Relaxed structures: amorphous Sn62In24Zr14 oxide

A learned potential made each cell by melting and quenching, and DFT then relaxed it at 0 K.

A cell of the glass, with its volume free (In8O64Sn21Zr5), relaxed in r2SCAN+rVV10:
98
Lattice="10.7371 0 0 0 10.7371 0 0 0 10.7371" pbc="T T T"
O 7.384 1.844 0.246
Zr 3.473 3.638 0.476
O 8.667 9.629 0.512
O 1.255 10.264 0.544
O 10.026 1.493 0.585
O 6.036 7.881 0.637
In 6.395 5.775 0.777
O 8.373 6.764 0.774
O 0.001 8.109 0.799
Sn 8.839 3.006 1.341
O 3.75 9.638 1.279
Sn 6.032 0.935 1.427
O 4.457 5.141 1.359
Sn 1.994 8.342 1.495
O 4.495 2.099 1.647
Sn 10.26 6.264 1.563
In 2.794 0.75 1.694
Sn 10.49 10.631 1.809
Sn 7.712 8.434 1.892
O 7.221 4.159 1.953
O 10.209 4.364 2.139
O 2.339 3.73 2.217
O 1.453 6.467 2.152
O 6.355 9.952 2.387
O 1.095 1.251 2.736
O 3.526 7.62 2.775
O 7.092 1.728 2.968
O 9.236 7.452 3.033
O 8.99 10.164 3.026
Zr 3.157 5.565 3.126
O 0.995 9.354 3.068
O 9.563 2.33 3.201
Sn 4.804 9.019 3.332
O 6.449 7.624 3.437
O 3.919 0.089 3.529
Zr 0.796 3.143 3.534
Sn 6.463 3.553 3.751
O 5.167 5.012 3.865
Sn 8.603 0.946 4.266
O 1.557 4.908 4.366
O 7.63 5.24 4.668
O 5.216 2.262 4.862
Sn 8.781 7.169 4.913
O 2.08 2.272 5.089
O 3.542 6.228 5.051
Sn 5.588 6.619 5.142
Sn 0.752 9.526 5.061
Sn 3.59 1.047 5.235
O 7.783 2.686 5.269
O 4.815 8.572 5.336
O 10.237 0.444 5.509
O 10.586 3.183 5.581
O 10.105 5.886 5.582
O 7.407 0.085 5.652
O 9.741 8.707 5.723
Sn 8.958 4.261 5.825
O 1.626 7.936 5.892
O 2.42 10.287 5.869
Sn 1.78 5.972 6.085
O 7.288 7.521 6.146
Sn 6.367 1.661 6.488
O 4.663 0.681 6.949
O 2.841 4.1 6.904
Sn 1.28 2.837 6.964
O 5.628 5.909 6.999
In 3.474 8.737 7.046
In 8.938 10.167 7.004
O 5.788 3.351 7.35
O 8.4 4.269 7.685
O 3.099 6.664 7.702
O 0.734 5.407 7.778
O 2.001 1.303 7.96
O 7.537 1.386 8.132
Zr 4.388 4.682 8.075
Sn 6.944 7.055 8.166
O 5.317 8.143 8.52
O 7.939 8.983 8.527
O 0.036 2.952 8.596
O 8.869 6.653 8.753
O 0.705 8.099 8.792
Sn 9.884 4.798 8.948
O 3.366 9.796 8.932
O 9.905 10.475 8.92
In 3.878 1.082 8.96
In 6.995 3.295 9.155
Sn 1.822 6.507 9.28
O 6.188 5.414 9.434
In 0.651 1.121 9.648
O 4.791 2.972 9.617
In 7.779 0.076 9.737
O 2.95 4.837 9.657
Zr 9.757 8.337 9.677
O 8.633 4.024 10.334
Sn 4.592 8.837 10.263
O 5.635 10.716 10.327
O 0.248 5.7 10.39
O 2.492 1.818 10.581
O 2.958 7.543 10.612

A cell of the glass, with its volume free (In8O64Sn21Zr5), relaxed in r2SCAN+rVV10:
98
Lattice="10.8268 0 0 0 10.8268 0 0 0 10.8268" pbc="T T T"
O 5.963 1.488 0.141
O 7.614 3.635 0.216
O 4.369 4.218 0.205
O 6.201 6.512 0.246
Sn 4.086 2.191 0.286
Zr 2.302 4.899 0.378
O 2.924 0.575 0.576
O 5.126 9.282 0.676
Sn 6.947 10.712 0.698
O 3.473 6.722 0.834
O 0.856 6.306 0.897
Sn 7.976 7.307 0.963
O 9.623 8.578 1.037
O 10.387 2.247 1.062
Sn 6.119 4.682 1.074
O 1.242 9.519 1.072
Sn 9.261 3.773 1.595
O 8.026 5.47 1.941
O 8.629 0.183 1.982
In 1.901 7.644 2.024
O 1.923 4.039 2.097
O 4.585 2.497 2.263
Sn 2.179 10.782 2.327
O 7.212 8.382 2.415
O 6.1 0.01 2.562
Sn 5.31 8.982 2.679
O 3.294 9.197 2.837
Sn 9.862 9.546 2.796
O 5.61 5.259 2.903
O 7.84 2.806 2.991
O 10.097 4.525 3.262
O 0.265 8.065 3.324
O 0.496 0.025 3.46
O 2.771 1.164 3.734
Sn 7.663 0.892 3.764
O 2.462 6.485 3.768
Sn 1.139 4.245 3.911
In 7.556 4.586 4.109
Zr 4.42 2.365 4.189
O 5.125 7.704 4.193
Sn 4.248 5.71 4.277
O 8.673 9.957 4.323
O 3.124 4.03 4.561
O 5.809 0.875 4.804
O 7.844 6.56 4.805
O 0.577 2.614 5.024
O 5.737 3.775 5.008
In 1.213 7.655 5.123
Sn 1.468 0.746 5.282
O 8.463 1.426 5.577
O 0.65 5.441 5.593
O 1.865 9.611 5.739
Sn 6.358 7.564 5.798
O 8.797 4.306 5.931
O 10.184 8.001 6.049
O 5.043 6.066 6.122
O 3.227 1.519 6.166
Sn 9.287 6.257 6.283
In 9.35 9.928 6.285
O 4.606 9.374 6.439
O 7.113 9.385 6.353
Zr 9.799 2.569 6.496
O 10.765 0.62 6.598
Sn 5.713 0.211 6.712
O 2.282 7.172 6.907
In 5.446 4.14 7.083
O 6.133 2.076 7.239
O 3.338 4.146 7.447
Sn 1.591 5.216 7.431
O 7.658 6.996 7.375
Sn 2.932 9.04 7.388
O 0.884 3.113 7.798
Sn 2.749 2.246 8.012
O 10.283 5.689 7.98
O 2.436 0.077 8.275
O 8.974 9.508 8.289
O 9.164 2.737 8.489
Sn 7.131 8.74 8.488
O 5.461 7.677 8.611
O 6.243 10.572 8.589
O 6.636 4.215 8.721
O 4.308 2.004 9.14
In 6.976 2.035 9.166
In 8.503 4.842 9.212
O 1.831 5.722 9.319
O 3.127 8.662 9.417
O 0.434 8.798 9.41
O 0.264 0.517 9.947
In 0.066 6.785 9.868
Zr 10.796 2.541 9.972
O 8.789 6.771 10.026
Zr 9.629 9.904 10.144
Sn 1.892 10.135 10.056
O 8.347 0.691 10.186
O 2.025 2.975 10.228
Sn 4.646 7.681 10.387
O 7.546 9.018 10.503
O 10.16 4.445 10.565

A cell of the glass, with its volume free (In8O66Sn22Zr5), relaxed in r2SCAN+rVV10:
101
Lattice="10.938 0 0 0 10.938 0 0 0 10.938" pbc="T T T"
In 8.403 3.561 0.137
In 6.436 6.608 0.061
Sn 6.724 9.627 0.128
O 10.402 4.417 0.305
O 10.832 10.392 0.389
O 9.691 1.899 0.466
O 7.695 5.309 1.143
O 8.03 10.848 1.098
O 7.387 8.085 1.236
Zr 0.473 1.351 1.463
O 6.9 2.93 1.497
In 10.689 6.054 1.594
In 3.341 6.594 1.571
Sn 3.553 10.358 1.594
O 4.12 4.024 1.66
O 0.399 8.121 1.807
Sn 6.457 1.065 1.9
O 5.566 9.887 1.975
O 4.368 1.2 2.17
O 5.336 6.492 2.165
O 1.756 5.65 2.419
O 3.163 8.609 2.448
O 1.734 10.812 2.415
O 1.583 2.612 2.751
Sn 6.643 4.655 2.76
Sn 6.298 8.131 2.973
Sn 3.587 2.792 3.186
Sn 1.172 9.063 3.319
O 10.3 1.265 3.352
O 10.339 5.619 3.531
O 7.349 1.08 3.64
O 5.524 3.294 3.835
O 7.315 6.477 3.764
O 8.008 3.912 4.09
O 7.28 9.273 4.306
In 8.947 10.743 4.268
Zr 1.435 5.532 4.429
O 1.941 7.578 4.407
O 10.63 9.615 4.445
Sn 0.723 1.974 4.607
O 3.074 4.163 4.562
O 5.037 7.696 4.738
O 2.618 1.332 4.767
O 0.319 3.815 5.171
Sn 9.434 4.898 5.183
Zr 7.015 2.408 5.285
O 5.313 1.225 5.421
Sn 6.622 6.807 5.61
O 10.919 6.23 5.843
O 5.834 4.986 5.94
Zr 3.293 8.051 5.893
O 4.093 9.911 5.922
In 6.268 10.256 5.962
O 7.971 0.607 6.052
O 2.808 6.041 6.167
O 10.901 1.166 6.347
O 8.793 3.231 6.32
Sn 3.971 4.426 6.401
O 1.484 9.015 6.433
Sn 3.655 0.894 6.452
O 8.178 5.935 6.464
O 6.78 8.376 6.933
O 3.158 2.762 7.15
O 9.759 9.069 7.151
O 6.306 2.794 7.336
Sn 0.306 7.537 7.281
Sn 0.447 10.459 7.455
Sn 9.602 2.349 7.88
O 5.181 0.113 7.993
O 2.327 0.385 7.977
In 6.925 4.72 8.044
O 3.581 7.914 7.992
O 4.558 5.107 8.21
Sn 8.295 8.032 8.218
O 9.735 6.673 8.282
O 1.273 6.116 8.405
O 0.331 3.428 8.463
O 10.563 0.779 8.845
O 0.784 8.974 8.866
Sn 6.024 1.684 9.024
O 8.841 4.065 8.993
O 8.082 1.415 9.097
Zr 2.02 2.377 9.094
Sn 3.148 6.25 9.136
O 7.175 6.567 9.077
In 3.905 9.68 9.068
Sn 10.629 5.243 9.429
O 4.099 2.128 9.641
O 8.22 9.489 9.638
O 2.559 4.287 9.838
O 6.312 3.599 9.941
O 5.337 8.562 10.206
Sn 9.255 0.233 10.364
Sn 4.389 3.827 10.662
O 4.523 5.857 10.685
O 10.564 6.974 10.653
O 2.42 7.304 10.733
O 5.878 0.551 10.779
Sn 0.864 8.634 10.829
O 2.74 10.019 10.756
O 1.685 1.817 10.921

A cell of the glass, with its volume free (In8O64Sn21Zr5), relaxed in r2SCAN+rVV10:
98
Lattice="10.8146 0 0 0 10.8146 0 0 0 10.8146" pbc="T T T"
O 3.406 2.149 0.235
O 9.643 10.689 0.313
Sn 5.441 1.485 0.447
O 8.566 5.015 0.412
O 3.684 7.305 0.742
O 6.992 0.164 0.806
O 0.806 3.048 0.858
Sn 7.454 6.735 0.9
O 6.014 3.32 0.978
O 1.698 0.254 1.142
O 3.163 4.661 1.18
O 0.904 8.388 1.234
In 1.884 6.434 1.309
O 6.122 8.33 1.365
Sn 9.88 3.97 1.509
Zr 8.632 0.172 2.17
O 0.153 5.577 2.161
O 5.97 5.737 2.247
O 4.772 1.321 2.309
Sn 1.694 1.928 2.303
O 9.4 1.99 2.255
Sn 4.667 4.036 2.252
In 4.629 7.415 2.626
O 8.314 6.987 2.669
Sn 1.368 9.699 2.771
O 10.133 9.993 2.823
O 3.649 9.271 3.101
O 8.664 4.28 3.217
O 3.01 3.124 3.304
O 2.868 6.46 3.339
Sn 5.093 10.567 3.384
O 0.399 3.051 3.56
O 7.055 10.038 3.579
In 10.175 6.811 3.679
O 1.913 0.565 3.805
O 5.466 3.968 3.998
Sn 7.187 5.644 3.963
O 7.453 1.716 4.108
O 0.922 8.277 4.115
Sn 9.289 2.661 4.299
Sn 1.797 4.178 4.526
O 5.88 7.087 4.622
O 4.828 0.835 5.02
O 0.68 5.719 4.987
O 8.759 6.352 5.143
O 9.608 0.788 5.158
Sn 2.227 7.112 5.213
Sn 6.076 2.629 5.333
Sn 7.668 10.643 5.441
O 7.165 4.346 5.596
O 3.164 5.239 5.6
In 2.94 1.081 5.858
O 1.648 2.737 6.041
O 9.768 3.591 6.01
O 3.742 8.24 6.058
O 8.97 9.401 6.376
O 6.171 9.65 6.43
O 1.593 10.429 6.462
O 7.098 1.379 6.647
Sn 5.712 7.681 6.58
O 4.572 2.713 6.697
Sn 8.533 5.228 6.807
Zr 10.5 10.7 6.756
O 1.127 7.662 6.893
Zr 3.868 4.482 7.36
O 7.526 6.98 7.392
Zr 0.321 3.302 7.535
O 5.002 6.061 7.505
In 2.733 9.015 7.747
In 5.679 0.564 7.928
O 10.043 1.569 7.929
O 1.862 4.662 7.881
O 3.622 0.291 7.962
O 10.213 5.166 7.962
O 7.639 4.122 8.168
In 8.578 8.414 8.356
Sn 0.945 6.409 8.528
O 9.937 10.04 8.702
O 2.692 7.307 8.942
O 5.344 8.442 8.863
O 7.34 10.433 8.953
O 1.672 2.287 9.061
O 6.112 2.055 9.446
O 4.018 4.452 9.404
O 10.386 7.612 9.401
O 1.665 9.887 9.435
Sn 8.865 0.877 9.509
In 4.488 6.62 9.746
Sn 2.698 0.653 9.908
Zr 7.148 3.918 9.983
Sn 2.339 3.801 10.335
O 1.146 5.42 10.33
O 6.359 5.841 10.29
O 8.77 2.609 10.417
O 8.008 8.254 10.423
Sn 0.067 9.238 10.449
Sn 6.239 9.356 10.453
O 4.567 10.632 10.472

A cell of the glass, with its volume free (In10O67Sn22Zr4), relaxed in r2SCAN+rVV10:
103
Lattice="10.9507 0 0 0 10.9507 0 0 0 10.9507" pbc="T T T"
O 8.247 3.736 0.33
Sn 5.145 6.545 0.346
Sn 8.316 8.41 0.264
In 0.567 6.974 0.442
O 4.427 4.642 0.743
O 10.878 4.976 0.74
O 6.352 8.258 0.802
O 10.655 2.323 0.949
In 6.384 1.831 0.994
O 0.95 10.82 1.016
Sn 9.773 0.442 1.145
O 3.925 7.752 1.346
Zr 4.977 9.679 1.315
Zr 7.709 5.094 1.748
O 8.735 6.983 1.762
O 8.969 9.508 1.844
O 8.166 1.319 1.904
O 2.261 3.553 1.874
O 1.069 8.095 2.115
O 5.046 0.558 2.163
O 6.33 3.477 2.33
Sn 0.3 3.788 2.372
O 5.879 5.987 2.401
O 9.132 4.12 2.795
Zr 4.393 4.233 2.852
O 3.041 9.76 2.88
O 10.381 0.405 3.03
Sn 2.828 7.613 3
Sn 1.034 10.136 2.973
O 3.015 5.632 3.547
Sn 8.838 8.347 3.529
O 0.293 5.425 3.658
O 6.845 8.687 3.765
In 3.921 0.584 3.928
O 1.853 0.959 3.896
In 8.817 1.619 3.896
O 4.314 2.624 4.054
O 4.504 7.906 4.081
O 10.742 2.915 4.168
O 10.744 8.985 4.199
O 8.226 6.359 4.268
Sn 6.172 6.814 4.282
O 6.88 0.926 4.557
Sn 9.491 4.778 4.706
O 5.504 4.864 4.72
O 1.959 7.724 4.881
In 6.196 2.812 5.09
Sn 1.634 5.753 5.199
O 8.275 3.284 5.361
Sn 0.837 1.758 5.451
O 8.593 9.166 5.484
O 9.874 0.777 5.569
In 6.751 10.178 5.724
O 4.2 10.504 5.743
O 1.979 3.836 5.822
In 3.819 8.224 5.992
O 10.623 5.619 6.14
Sn 10.418 9.693 6.108
O 1.271 10.767 6.195
O 5.672 6.988 6.282
O 3.072 6.196 6.745
In 4.761 5.007 6.798
O 5.288 2.995 6.949
O 0.041 2.595 7.136
O 8.389 7.007 7.434
O 5.967 9.188 7.413
Sn 2.897 10.811 7.428
O 7.235 0.617 7.466
In 9.164 1.47 7.479
O 2.744 1.901 7.51
O 0.098 8.236 7.482
O 3.011 8.858 7.737
Sn 1.587 3.712 7.827
O 9.855 10.475 7.883
Sn 10.156 6.449 7.992
O 6.44 5.166 8.08
Zr 6.617 7.307 8.137
O 1.02 5.645 8.401
O 4.561 0.363 8.601
Sn 4.459 2.365 8.665
O 3.429 4.16 8.789
In 2.657 7.097 8.892
Sn 6.43 10.494 8.944
O 1.456 10.949 9.031
O 9.323 4.955 9.091
O 8.794 2.47 9.217
Sn 10.903 9.444 9.234
O 4.764 7.043 9.371
O 7.431 8.768 9.423
Sn 7.398 4.148 9.457
O 1.071 3.224 9.748
O 6.007 2.736 9.921
O 9.884 7.638 10.064
O 1.421 8.392 10.06
Sn 10.124 3.565 10.375
O 9.516 10.325 10.457
O 3.397 2.086 10.571
Sn 2.379 0.383 10.725
O 6.972 5.824 10.727
O 2.36 6.009 10.761
O 3.747 9.993 10.828
Sn 2.654 4.049 10.87
O 6.381 10.898 10.9

A cell of the glass, with its volume free (In8O66Sn22Zr5), relaxed in r2SCAN+rVV10:
101
Lattice="10.9747 0 0 0 10.9747 0 0 0 10.9747" pbc="T T T"
O 0.84 5.237 0.15
O 3.572 3.088 0.217
In 9.582 5.472 0.167
O 8.451 7.31 0.543
Sn 4.326 9.189 0.547
Zr 5.02 1.767 0.831
O 6.51 9.381 0.786
O 0.529 7.739 0.946
O 8.504 0.793 0.985
O 6.592 3.124 1.128
In 4.686 5.751 1.299
O 3.587 7.598 1.632
O 0.033 0.655 1.726
O 9.663 9.315 1.783
O 9.912 4.637 2.092
Sn 1.005 4.753 2.093
Sn 7.638 8.326 2.145
O 2.923 5.159 2.303
O 3.944 10.041 2.353
O 6.045 1.011 2.52
O 3.562 1.768 2.451
O 6.203 6.991 2.507
Sn 9.222 0.206 2.774
In 1.559 1.197 2.894
Sn 10.924 8.078 2.945
O 5.321 4.523 3.043
In 6.867 2.885 3.249
O 1.368 3.216 3.277
O 9.03 7.228 3.28
O 1.639 9.057 3.396
O 0.525 6.208 3.476
In 3.503 3.61 3.613
Sn 3.552 8.43 3.612
O 7.996 9.734 3.676
Sn 4.593 0.495 3.819
O 8.553 1.767 3.865
Sn 9.622 5.425 4.05
O 7.747 4.659 4.158
O 10.897 0.604 4.308
Sn 6.098 5.963 4.273
O 2.627 0.411 4.569
O 5.122 2.306 4.684
O 4.421 7.03 4.725
O 4.949 9.699 4.674
O 10.484 8.926 4.757
O 10.363 3.851 5.031
O 6.878 7.569 5.271
Zr 1.239 10.053 5.329
Sn 9.828 1.937 5.477
Sn 8.586 8.663 5.536
O 3.04 3.689 5.643
O 2.739 8.755 5.775
O 9.097 6.331 5.88
O 5.883 4.806 5.97
In 1.159 4.172 6.303
O 0.903 6.178 6.269
Zr 5.327 8.515 6.344
O 9.328 0.085 6.417
O 7.082 9.801 6.465
O 8.21 2.504 6.618
Zr 4.718 3.255 6.668
In 7.938 4.655 6.68
O 0.234 2.266 6.949
O 5.745 1.5 7.155
O 9.703 8.457 7.264
Sn 7.575 0.646 7.358
O 1.254 10.097 7.385
Sn 10.521 6.625 7.598
O 4.12 7.283 7.594
O 4.25 9.925 7.745
O 9.749 4.691 7.818
Sn 2.655 8.658 7.94
O 6.645 7.605 8.091
O 3.425 2.203 8.205
O 4.265 4.582 8.222
In 10.304 10.284 8.176
O 6.845 4.684 8.445
O 1.263 4.217 8.52
Zr 4.648 0.687 8.736
Sn 10.474 3.053 8.721
O 1.27 7.401 8.672
O 9.318 1.213 8.91
Sn 5.301 6.205 8.898
O 6.579 10.759 8.927
Sn 2.909 3.804 9.508
O 10.017 6.84 9.596
O 8.73 9.481 9.609
Sn 6.877 8.905 9.667
O 5.789 2.154 9.85
Sn 6.97 3.71 10.203
O 5.215 7.914 10.188
O 2.763 8.799 10.174
O 0.079 10.185 10.181
O 0.462 2.291 10.29
O 8.976 3.679 10.279
O 3.417 5.773 10.311
Sn 1.879 6.996 10.586
O 4.381 0.095 10.718
O 6.014 5.423 10.71
Sn 9.983 8.536 10.803
Sn 10.145 0.92 10.884
